Relaxed structures from a DFT study of the C49 ZrSi2(001) / 4 atomic planes of hcp Ru(0001) / C49 ZrSi2(001) junction

They can include metastable forms and reference structures, such as a clean host or a free molecule. Learned potentials proposed many of the starting structures, and made any amorphous part.

The stack (Ru68Si112Zr56), relaxed in r2SCAN under constraints:
236
Lattice="7.3019 0 0 -0.1704 14.9265 0 0 0 47" pbc="T T F"
Si 1.82 0.816 6.5
Si 5.47 0.816 6.5
Zr -0.037 3.165 6.5
Zr 3.614 3.165 6.5
Si 1.768 5.313 6.5
Si 5.419 5.313 6.5
Si -0.091 8.28 6.5
Si 3.56 8.28 6.5
Zr 1.704 10.628 6.5
Zr 5.354 10.628 6.5
Si -0.143 12.776 6.5
Si 3.508 12.776 6.5
Si 1.795 2.345 8.337
Si 5.446 2.345 8.337
Si 3.588 5.312 8.337
Si 7.238 5.312 8.337
Zr 1.741 7.46 8.337
Zr 5.392 7.46 8.337
Si 3.536 9.808 8.337
Si 7.187 9.808 8.337
Si 1.677 12.775 8.337
Si 5.328 12.775 8.337
Zr -0.17 14.923 8.337
Zr 3.481 14.923 8.337
Si 1.82 0.816 10.174
Si 5.47 0.816 10.174
Zr -0.037 3.165 10.174
Zr 3.614 3.165 10.174
Si 1.768 5.313 10.174
Si 5.419 5.313 10.174
Si -0.091 8.28 10.174
Si 3.56 8.28 10.174
Zr 1.704 10.628 10.174
Zr 5.354 10.628 10.174
Si -0.143 12.776 10.174
Si 3.508 12.776 10.174
Zr 3.65 0.005 12.041
Zr 7.298 0.005 12.037
Si 1.798 2.321 12.027
Si 5.446 2.338 12.025
Si 3.589 5.296 12.012
Si 7.24 5.296 12.006
Zr 1.744 7.461 12.017
Zr 5.395 7.461 12.005
Si 3.539 9.818 12.005
Si 7.184 9.824 12.006
Si 1.673 12.767 12.032
Si 5.321 12.771 12.033
Si 3.581 8.286 13.826
Si 7.205 8.279 13.811
Si 1.825 0.775 13.887
Si 5.462 0.821 13.887
Zr -0.028 3.133 13.866
Zr 3.611 3.124 13.876
Si 1.76 5.292 13.855
Si 5.422 5.309 13.869
Zr 1.709 10.6 13.864
Zr 5.346 10.607 13.862
Si 3.492 12.778 13.888
Si 7.143 12.772 13.886
Zr 1.759 7.453 15.582
Zr 7.278 0.003 15.714
Si 3.595 5.317 15.671
Si 7.236 5.358 15.671
Zr 5.413 7.485 15.655
Si -0.106 9.679 15.694
Si 3.55 9.657 15.747
Si 1.782 2.176 15.775
Si 5.47 2.32 15.761
Si 1.655 12.741 15.765
Si 5.295 12.77 15.764
Zr 3.486 14.914 15.75
Zr 3.543 3.173 17.477
Zr 0.035 3.28 17.495
Zr 1.667 10.488 17.46
Zr 5.392 10.563 17.477
Si 7.073 12.833 17.5
Si 5.276 5.531 17.608
Si 5.635 0.988 17.748
Si 1.849 5.59 17.709
Si 3.511 7.797 17.682
Si 0.139 8.136 17.691
Si 3.391 12.715 17.713
Si 1.841 0.503 17.756
Ru 5.58 7.638 19.053
Ru 7.013 14.675 19.132
Ru 3.507 5.883 19.524
Ru 2.211 13.852 19.633
Ru 4.384 0.721 19.711
Ru 1.432 4.191 19.686
Ru 0.904 6.824 19.708
Ru 0.453 9.415 19.709
Ru 2.754 11.226 19.734
Ru 0.013 12.014 19.703
Ru 4.806 12.894 19.699
Ru 1.861 1.614 19.779
Ru 6.46 2.329 19.776
Ru 6.093 5.005 19.756
Ru 3.035 8.635 19.783
Ru 3.967 3.292 19.966
Ru 5.186 10.262 19.957
Ru 0.617 13.571 21.721
Ru 7.172 3.858 21.829
Ru 1.972 5.654 21.811
Ru 6.659 6.556 21.769
Ru 4.149 7.422 21.801
Ru 1.518 8.269 21.825
Ru 1.099 10.909 21.815
Ru 5.807 11.811 21.844
Ru 3.215 12.706 21.804
Ru 5.362 14.449 21.789
Ru 2.865 0.382 21.86
Ru 0.314 1.25 21.856
Ru 5.01 2.079 21.905
Ru 2.408 3.017 21.912
Ru 4.564 4.808 21.857
Ru 6.265 9.101 21.901
Ru 3.622 10.026 21.92
Ru 6.169 5.083 23.848
Ru 3.985 3.298 23.925
Ru 3.527 6.008 23.868
Ru 0.972 6.839 23.943
Ru 5.227 10.3 23.912
Ru 2.619 11.251 23.94
Ru 0.082 12.092 23.856
Ru 4.782 13.03 23.864
Ru 2.176 13.859 23.913
Ru 6.927 14.727 23.909
Ru 4.43 0.659 23.98
Ru 1.873 1.538 24.048
Ru 6.577 2.403 23.965
Ru 1.391 4.199 23.953
Ru 5.643 7.687 23.968
Ru 3.133 8.553 24
Ru 0.518 9.454 23.957
Ru 4.606 4.847 25.812
Ru 5.826 11.817 25.803
Ru 7.038 3.883 26.034
Ru 6.757 6.474 25.986
Ru 3.699 10.104 26.013
Ru 3.332 12.78 25.993
Ru 0.629 13.495 25.99
Ru 0.279 1.257 26.136
Ru 4.985 2.215 26.069
Ru 2.477 3.095 26.065
Ru 2.037 5.694 26.06
Ru 1.586 8.285 26.06
Ru 1.058 10.918 26.083
Ru 5.408 14.387 26.058
Ru 6.285 9.226 26.245
Ru 2.779 0.434 26.637
Ru 4.212 7.471 26.715
Si 4.157 14.121 28.021
Si 0.649 14.605 28.013
Si 6.4 2.394 28.056
Si 2.351 6.973 28.078
Si 6.281 7.312 28.086
Si 0.641 9.519 28.06
Si 4.517 9.578 28.16
Si 2.718 2.275 28.268
Zr 4.399 4.546 28.291
Zr 0.824 4.622 28.309
Zr 2.455 11.829 28.273
Zr 6.248 11.937 28.292
Zr 6.307 0.195 30.018
Si 4.497 2.339 30.005
Si 0.835 2.368 30.004
Si 6.242 5.451 30.021
Si 4.322 12.789 30.008
Si 0.707 12.933 29.993
Zr 2.685 0.179 30.055
Si 2.595 5.43 30.074
Zr 4.38 7.624 30.113
Si 2.556 9.752 30.098
Si 6.197 9.792 30.097
Zr 0.732 7.656 30.186
Si 2.65 2.337 31.882
Si 6.3 2.331 31.88
Zr 0.783 4.509 31.905
Zr 4.447 4.502 31.906
Si 6.212 6.823 31.942
Si 0.73 9.817 31.914
Si 4.37 9.8 31.9
Zr 2.52 11.976 31.903
Zr 6.182 11.985 31.893
Si 0.666 14.334 31.882
Si 4.331 14.288 31.881
Si 2.588 6.83 31.957
Zr 2.666 0.177 33.731
Zr 6.313 0.177 33.727
Si 0.819 2.342 33.736
Si 4.472 2.338 33.735
Si 0.693 12.787 33.741
Si 4.347 12.77 33.743
Si 2.61 5.285 33.762
Si 6.254 5.291 33.764
Zr 0.748 7.647 33.751
Zr 4.398 7.648 33.763
Si 2.554 9.813 33.763
Si 6.205 9.813 33.757
Si 2.636 2.333 35.595
Si 6.287 2.333 35.595
Zr 0.789 4.48 35.595
Zr 4.44 4.48 35.595
Si 2.584 6.829 35.595
Si 6.235 6.829 35.595
Si 0.725 9.796 35.595
Si 4.376 9.796 35.595
Zr 2.529 11.943 35.595
Zr 6.18 11.943 35.595
Si 0.673 14.292 35.595
Si 4.324 14.292 35.595
Zr 2.662 0.185 37.432
Zr 6.313 0.185 37.432
Si 0.816 2.333 37.432
Si 4.467 2.333 37.432
Si 2.608 5.3 37.432
Si 6.259 5.3 37.432
Zr 0.752 7.649 37.432
Zr 4.402 7.649 37.432
Si 2.556 9.796 37.432
Si 6.207 9.796 37.432
Si 0.697 12.763 37.432
Si 4.348 12.763 37.432
Si 2.636 2.333 39.268
Si 6.287 2.333 39.268
Zr 0.789 4.48 39.268
Zr 4.44 4.48 39.268
Si 2.584 6.829 39.268
Si 6.235 6.829 39.268
Si 0.725 9.796 39.268
Si 4.376 9.796 39.268
Zr 2.529 11.943 39.268
Zr 6.18 11.943 39.268
Si 0.673 14.292 39.268
Si 4.324 14.292 39.268

The stack (Ru68Si112Zr56), relaxed in r2SCAN under constraints:
236
Lattice="7.3019 0 0 -0.1704 14.9265 0 0 0 47" pbc="T T F"
Si 1.82 0.816 6.5
Si 5.47 0.816 6.5
Zr -0.037 3.165 6.5
Zr 3.614 3.165 6.5
Si 1.768 5.313 6.5
Si 5.419 5.313 6.5
Si -0.091 8.28 6.5
Si 3.56 8.28 6.5
Zr 1.704 10.628 6.5
Zr 5.354 10.628 6.5
Si -0.143 12.776 6.5
Si 3.508 12.776 6.5
Si 1.795 2.345 8.337
Si 5.446 2.345 8.337
Si 3.588 5.312 8.337
Si 7.238 5.312 8.337
Zr 1.741 7.46 8.337
Zr 5.392 7.46 8.337
Si 3.536 9.808 8.337
Si 7.187 9.808 8.337
Si 1.677 12.775 8.337
Si 5.328 12.775 8.337
Zr -0.17 14.923 8.337
Zr 3.481 14.923 8.337
Si 1.82 0.816 10.174
Si 5.47 0.816 10.174
Zr -0.037 3.165 10.174
Zr 3.614 3.165 10.174
Si 1.768 5.313 10.174
Si 5.419 5.313 10.174
Si -0.091 8.28 10.174
Si 3.56 8.28 10.174
Zr 1.704 10.628 10.174
Zr 5.354 10.628 10.174
Si -0.143 12.776 10.174
Si 3.508 12.776 10.174
Zr 0 0.004 12.04
Zr 3.647 0.004 12.036
Si 1.796 2.338 12.024
Si 5.449 2.32 12.027
Si 3.589 5.298 12.006
Si 7.24 5.297 12.012
Zr 1.744 7.462 12.006
Zr 5.395 7.462 12.018
Si -0.111 9.816 12.005
Si 3.533 9.823 12.008
Si 1.67 12.77 12.035
Si 5.324 12.766 12.032
Si -0.073 8.285 13.83
Si 3.554 8.279 13.815
Si 1.811 0.819 13.884
Si 5.477 0.77 13.884
Zr 3.622 3.135 13.863
Zr 7.262 3.124 13.871
Si 1.771 5.311 13.868
Si 5.413 5.295 13.855
Zr 1.695 10.605 13.862
Zr 5.361 10.6 13.865
Si 3.492 12.77 13.886
Si 7.145 12.778 13.888
Zr 5.407 7.454 15.593
Zr 3.627 0.001 15.712
Si -0.055 5.316 15.67
Si 3.582 5.363 15.672
Zr 1.761 7.487 15.657
Si -0.102 9.656 15.749
Si 3.545 9.682 15.698
Si 5.434 2.173 15.767
Si 1.818 2.319 15.755
Si 5.311 12.743 15.766
Si 1.644 12.77 15.77
Zr -0.163 14.915 15.751
Zr 7.19 3.171 17.466
Zr 3.689 3.276 17.478
Zr 5.321 10.499 17.454
Zr 1.738 10.56 17.484
Si 3.431 12.836 17.504
Si 1.636 5.53 17.603
Si 5.476 0.516 17.743
Si 1.987 0.988 17.741
Si 5.512 5.568 17.696
Si 7.155 7.767 17.7
Si 3.767 8.171 17.694
Si 7.05 12.707 17.708
Ru 1.93 7.639 19.074
Ru 3.362 14.682 19.141
Ru 7.162 5.884 19.514
Ru 5.866 13.859 19.614
Ru 0.751 0.729 19.715
Ru 5.08 4.191 19.678
Ru 4.57 6.835 19.674
Ru 4.12 9.435 19.732
Ru 3.651 12.01 19.702
Ru 1.151 12.876 19.705
Ru 5.542 1.624 19.776
Ru 2.822 2.341 19.763
Ru 2.453 5 19.754
Ru 6.701 8.654 19.779
Ru 6.396 11.218 19.753
Ru 0.349 3.301 19.945
Ru 1.526 10.269 19.959
Ru 3.016 6.55 21.732
Ru 4.273 13.555 21.704
Ru 6.508 0.363 21.818
Ru 3.983 1.267 21.816
Ru 3.534 3.867 21.834
Ru 5.658 5.652 21.793
Ru 0.486 7.405 21.792
Ru 5.179 8.286 21.806
Ru 4.765 10.938 21.841
Ru 6.858 12.693 21.817
Ru 1.703 14.427 21.762
Ru 1.385 2.14 21.912
Ru 6.113 3.042 21.911
Ru 0.923 4.799 21.872
Ru 2.634 9.158 21.907
Ru 2.151 11.803 21.872
Ru -0.011 10.059 21.969
Ru 2.039 7.709 23.85
Ru 3.265 14.717 23.793
Ru 0.79 0.692 23.854
Ru 2.501 5.05 23.89
Ru 7.192 5.983 23.928
Ru 4.613 6.807 23.85
Ru 6.742 8.582 23.946
Ru 4.217 9.487 23.943
Ru 3.697 12.084 23.944
Ru 1.102 12.973 23.89
Ru 5.79 13.838 23.921
Ru 5.547 1.563 23.955
Ru 2.938 2.445 23.969
Ru 0.408 3.299 24.03
Ru 5.068 4.197 23.968
Ru 1.55 10.348 23.999
Ru 6.282 11.222 24.058
Ru 3.075 6.549 25.817
Ru 1.727 14.507 25.802
Ru 6.606 0.415 26.03
Ru 4.025 1.196 25.982
Ru 0.971 4.85 26.008
Ru 0.602 7.508 25.998
Ru 5.184 8.225 25.986
Ru 2.673 9.12 26.047
Ru 4.16 13.559 26.008
Ru 6.156 3.015 26.088
Ru 5.645 5.659 26.083
Ru 4.689 10.917 26.148
Ru 2.103 11.9 26.057
Ru 6.904 12.766 26.06
Ru 3.564 3.966 26.248
Ru -0.109 10.094 26.621
Ru 1.494 2.21 26.687
Si 1.436 8.862 28.02
Si 5.249 9.333 28.018
Si 6.959 1.678 28.067
Si 3.571 2.082 28.062
Si 5.214 4.281 28.065
Si 3.505 12.069 28.053
Si 1.788 4.32 28.159
Zr 7.037 6.574 28.284
Zr 3.535 6.678 28.296
Si 7.124 11.94 28.258
Zr 1.515 14.216 28.277
Zr 5.235 14.278 28.308
Si 3.526 0.193 30.012
Si 1.605 7.531 30.007
Si 5.292 7.676 29.995
Zr 7.099 9.848 30.05
Zr 3.417 9.862 30.011
Si 1.609 12.006 29.992
Si 5.245 12.033 29.996
Si 7.181 0.168 30.063
Zr 1.664 2.363 30.104
Si 3.479 4.534 30.092
Si 7.144 4.487 30.089
Zr 5.32 2.395 30.168
Si 3.497 1.565 31.932
Si 7.173 1.571 31.947
Si 1.653 4.539 31.894
Si 5.314 4.554 31.907
Zr 3.465 6.725 31.89
Zr 7.104 6.714 31.899
Si 1.614 9.03 31.877
Si 5.25 9.079 31.878
Si 3.411 11.998 31.873
Si 7.064 12.005 31.875
Zr 1.56 14.17 31.899
Zr 5.196 14.176 31.897
Zr 5.332 2.387 33.743
Si 3.488 4.552 33.749
Si 1.63 7.511 33.737
Si 5.278 7.529 33.735
Zr 3.425 9.845 33.721
Zr 7.08 9.845 33.725
Si 1.584 12.006 33.727
Si 5.233 12.009 33.729
Si 3.537 0.033 33.756
Si 7.195 0.026 33.754
Zr 1.681 2.387 33.755
Si 7.139 4.551 33.755
Si 3.517 1.569 35.588
Si 7.168 1.569 35.588
Si 1.659 4.536 35.588
Si 5.31 4.536 35.588
Zr 3.463 6.683 35.588
Zr 7.114 6.683 35.588
Si 1.607 9.032 35.588
Si 5.258 9.032 35.588
Si 3.399 11.999 35.588
Si 7.05 11.999 35.588
Zr 1.552 14.147 35.588
Zr 5.203 14.147 35.588
Si 3.542 0.04 37.425
Si 7.193 0.04 37.425
Zr 1.685 2.389 37.425
Zr 5.336 2.389 37.425
Si 3.49 4.536 37.425
Si 7.141 4.536 37.425
Si 1.631 7.504 37.425
Si 5.282 7.504 37.425
Zr 3.426 9.852 37.425
Zr 7.077 9.852 37.425
Si 1.579 12 37.425
Si 5.23 12 37.425
Si 3.517 1.569 39.261
Si 7.168 1.569 39.261
Si 1.659 4.536 39.261
Si 5.31 4.536 39.261
Zr 3.463 6.683 39.261
Zr 7.114 6.683 39.261
Si 1.607 9.032 39.261
Si 5.258 9.032 39.261
Si 3.399 11.999 39.261
Si 7.05 11.999 39.261
Zr 1.552 14.147 39.261
Zr 5.203 14.147 39.261

The stack (Ru68Si112Zr56), relaxed in r2SCAN under constraints:
236
Lattice="7.3019 0 0 -0.1704 14.9265 0 0 0 47" pbc="T T F"
Si 1.82 0.816 6.5
Si 5.47 0.816 6.5
Zr -0.037 3.165 6.5
Zr 3.614 3.165 6.5
Si 1.768 5.313 6.5
Si 5.419 5.313 6.5
Si -0.091 8.28 6.5
Si 3.56 8.28 6.5
Zr 1.704 10.628 6.5
Zr 5.354 10.628 6.5
Si -0.143 12.776 6.5
Si 3.508 12.776 6.5
Si 1.795 2.345 8.337
Si 5.446 2.345 8.337
Si 3.588 5.312 8.337
Si 7.238 5.312 8.337
Zr 1.741 7.46 8.337
Zr 5.392 7.46 8.337
Si 3.536 9.808 8.337
Si 7.187 9.808 8.337
Si 1.677 12.775 8.337
Si 5.328 12.775 8.337
Zr -0.17 14.923 8.337
Zr 3.481 14.923 8.337
Si 1.82 0.816 10.174
Si 5.47 0.816 10.174
Zr -0.037 3.165 10.174
Zr 3.614 3.165 10.174
Si 1.768 5.313 10.174
Si 5.419 5.313 10.174
Si -0.091 8.28 10.174
Si 3.56 8.28 10.174
Zr 1.704 10.628 10.174
Zr 5.354 10.628 10.174
Si -0.143 12.776 10.174
Si 3.508 12.776 10.174
Zr 0.003 -0.001 12.017
Zr 3.654 -0.001 12.006
Si 1.799 2.354 12.006
Si 5.443 2.359 12.007
Si 3.581 5.307 12.033
Si 7.234 5.304 12.032
Zr 1.74 7.468 12.04
Zr 5.387 7.468 12.036
Si -0.112 9.784 12.027
Si 3.535 9.802 12.025
Si 1.677 12.76 12.014
Si 5.329 12.761 12.007
Si 1.837 0.822 13.829
Si 5.465 0.813 13.813
Zr -0.032 3.136 13.865
Zr 3.606 3.144 13.862
Si 1.753 5.316 13.888
Si 5.403 5.308 13.885
Si -0.084 8.235 13.885
Si 3.55 8.284 13.885
Zr 1.7 10.589 13.874
Zr 5.363 10.599 13.864
Si 3.512 12.774 13.868
Si 7.152 12.758 13.855
Zr -0.154 14.917 15.592
Zr 3.67 0.027 15.657
Si 5.457 2.219 15.693
Zr 5.367 7.466 15.709
Si 1.685 12.783 15.68
Si 5.319 12.825 15.677
Si 1.809 2.202 15.75
Si 3.554 5.308 15.764
Si 7.218 5.276 15.767
Zr 1.746 7.45 15.755
Si 7.175 9.637 15.77
Si 3.559 9.786 15.755
Zr 7.224 3.025 17.458
Zr 3.657 3.102 17.479
Si 5.337 5.37 17.501
Zr 1.631 10.633 17.474
Zr 5.43 10.737 17.485
Si 3.381 12.989 17.595
Si 1.76 0.386 17.677
Si 5.681 0.693 17.688
Si 1.651 5.235 17.709
Si -0.088 7.979 17.743
Si 3.731 8.451 17.736
Si -0.049 13.048 17.705
Ru 3.821 0.174 19.045
Ru 5.266 7.215 19.142
Ru 0.468 6.383 19.612
Ru 1.592 13.357 19.571
Ru 6 1.952 19.724
Ru 5.572 4.55 19.701
Ru 3.059 5.412 19.697
Ru 2.476 8.182 19.69
Ru 6.833 11.659 19.679
Ru 4.189 12.464 19.744
Ru 6.294 14.296 19.674
Ru 1.277 1.172 19.792
Ru 0.988 3.751 19.768
Ru -0.044 9.081 19.769
Ru 4.554 9.797 19.764
Ru 3.426 2.786 19.945
Ru 2.07 10.753 19.959
Ru 6.156 6.106 21.718
Ru 6.631 3.446 21.835
Ru 4.066 4.323 21.848
Ru 1.461 5.242 21.789
Ru 3.616 6.979 21.767
Ru 0.965 7.856 21.828
Ru 5.705 8.713 21.837
Ru 5.265 11.328 21.821
Ru 2.664 12.268 21.85
Ru 0.068 13.132 21.792
Ru 4.768 14.018 21.76
Ru 2.241 14.891 21.795
Ru 7.054 0.823 21.854
Ru 4.516 1.675 21.924
Ru 1.889 2.556 21.934
Ru 3.116 9.541 21.9
Ru 0.502 10.492 21.898
Ru 3.035 5.535 23.826
Ru 0.408 6.416 23.836
Ru 3.959 0.235 23.932
Ru 0.858 3.769 23.912
Ru 5.595 4.645 23.925
Ru 5.172 7.269 23.906
Ru 2.09 10.75 23.91
Ru 6.791 11.691 23.938
Ru 4.252 12.526 23.861
Ru 1.638 13.478 23.86
Ru 6.351 14.305 23.923
Ru 1.308 1.113 23.993
Ru 6.07 1.986 24.042
Ru 3.463 2.85 23.971
Ru 2.513 8.127 23.964
Ru -0.015 9.001 24
Ru 4.686 9.886 23.968
Ru 1.498 5.306 25.815
Ru 2.684 12.265 25.801
Ru 3.937 4.341 25.991
Ru 6.227 6.14 26.036
Ru 3.647 6.92 25.968
Ru 0.565 10.554 26.016
Ru 0.2 13.221 25.996
Ru 4.798 13.937 25.991
Ru 4.456 1.709 26.147
Ru 1.865 2.68 26.063
Ru 6.654 3.542 26.059
Ru 5.762 8.723 26.085
Ru 5.223 11.36 26.081
Ru 2.278 14.836 26.07
Ru 3.162 9.661 26.188
Ru 6.96 0.877 26.617
Ru 1.103 7.918 26.715
Si 5.011 0.112 28.017
Si 1.023 14.567 28.024
Si 3.273 2.857 28.05
Si 6.545 7.399 28.072
Si 3.164 7.706 28.082
Si 4.803 9.97 28.054
Si 1.373 10.03 28.165
Si 6.889 2.721 28.258
Zr 1.266 4.99 28.281
Zr 5.002 5.067 28.302
Zr 6.625 12.282 28.275
Zr 3.122 12.386 28.286
Zr 3.178 0.642 30.005
Si 1.37 2.784 29.995
Si 5.008 2.816 29.992
Si 3.115 5.89 30.009
Si 1.195 13.232 30.005
Si 4.88 13.381 29.989
Zr 6.86 0.626 30.05
Si 6.769 5.873 30.066
Zr 1.255 8.065 30.103
Si 3.069 10.235 30.079
Si 6.736 10.194 30.082
Zr 4.909 8.101 30.167
Si 3.172 2.776 31.871
Si 6.824 2.784 31.874
Zr 1.319 4.948 31.897
Zr 4.957 4.955 31.894
Si 3.088 7.269 31.93
Si 6.762 7.279 31.946
Si 1.243 10.244 31.891
Si 4.904 10.26 31.904
Zr 3.055 12.429 31.885
Zr 6.694 12.419 31.895
Si 1.205 14.734 31.874
Si 4.839 14.783 31.874
Zr 3.186 0.624 33.719
Zr 6.841 0.623 33.723
Si 1.345 2.784 33.726
Si 4.993 2.787 33.727
Zr 4.922 8.092 33.742
Si 3.079 10.257 33.745
Si 1.221 13.215 33.734
Si 4.867 13.234 33.732
Si 3.127 5.737 33.753
Si 6.785 5.732 33.752
Zr 1.272 8.092 33.752
Si 6.729 10.257 33.752
Si 3.159 2.778 35.585
Si 6.81 2.778 35.585
Zr 1.313 4.926 35.585
Zr 4.964 4.926 35.585
Si 3.108 7.274 35.585
Si 6.759 7.274 35.585
Si 1.249 10.241 35.585
Si 4.9 10.241 35.585
Zr 3.053 12.389 35.585
Zr 6.704 12.389 35.585
Si 1.197 14.737 35.585
Si 4.848 14.737 35.585
Zr 3.186 0.631 37.422
Zr 6.837 0.631 37.422
Si 1.34 2.779 37.422
Si 4.991 2.779 37.422
Si 3.132 5.746 37.422
Si 6.783 5.746 37.422
Zr 1.275 8.094 37.422
Zr 4.926 8.094 37.422
Si 3.08 10.242 37.422
Si 6.731 10.242 37.422
Si 1.221 13.209 37.422
Si 4.872 13.209 37.422
Si 3.159 2.778 39.259
Si 6.81 2.778 39.259
Zr 1.313 4.926 39.259
Zr 4.964 4.926 39.259
Si 3.108 7.274 39.259
Si 6.759 7.274 39.259
Si 1.249 10.241 39.259
Si 4.9 10.241 39.259
Zr 3.053 12.389 39.259
Zr 6.704 12.389 39.259
Si 1.197 14.737 39.259
Si 4.848 14.737 39.259
